Crystal record: Rb4MoSe3S (R3m)

Rb4MoSe3S was derived from Rb4MoS4 (P-43m; itself a randomly generated crystal) by replacing 75% of the S by Se in an ordered pattern.

How was it computed?
The geometry is from PBE (VASP, 450 eV cutoff) under symmetry constraints. Single-point runs followed with the hybrid HSE06@PBE (GPAW). Values from the machine-learned potential PET-OMat-S follow a separate relaxation.

Computing times, on virtual CPUs of a shared server
Method | k-points | One run
PBE (VASP) | 4×4×4 | not given
HSE06@PBE (GPAW) | 2×2×2 | 83 s on 4 CPUs
PET-OMat-S | n/a | under 1 s on 1 CPU
One run is the wall time to compute the 9-atom cell from scratch, at fixed geometry with those k-points, plus any analysis of its bands, orbitals and charges, which differs between methods.

The formation energy's elemental references include the S8 molecule. The spins were started parallel, and another order may lie lower. A review of the runs doubts the band gap from HSE06@PBE (GPAW), as the k-points may have missed a band edge, or a crossing of bands.

Where are the atoms?
The crystal is trigonal, R3m (No. 160, hexagonal axes), with a = 9.878 Å, c = 11.966 Å. Its sites are Se 9b (0.0632, 0.5316, 0.2327); S 3a (0, 0, 0.3026); Rb 9b (0.1415, 0.2829, 0.0734), 3a (0, 0, 0.7856); Mo 3a (0, 0, 0.4936).

What is known of its stability?
At 0 K, PET-OMat-S finds no imaginary vibration in a supercell of 72 atoms.

What does the calculation predict?
Property | Method and value
Band gap (eV) | PBE gives 0.35, HSE06@PBE gives 1.40
Formation energy (eV/atom) | PBE gives −0.833, PET-OMat-S gives −0.838
Spin moment per atom (μB) | PBE gives 0.22, HSE06@PBE gives 0.22
Volume per atom (Å³) | PBE gives 37.45, PET-OMat-S gives 37.45
Bulk modulus (GPa) | PET-OMat-S gives 12
Harmonic-mean hole mass (m_e) | PBE gives 2.33

In PBE the valence edge is mainly Mo d and Se p.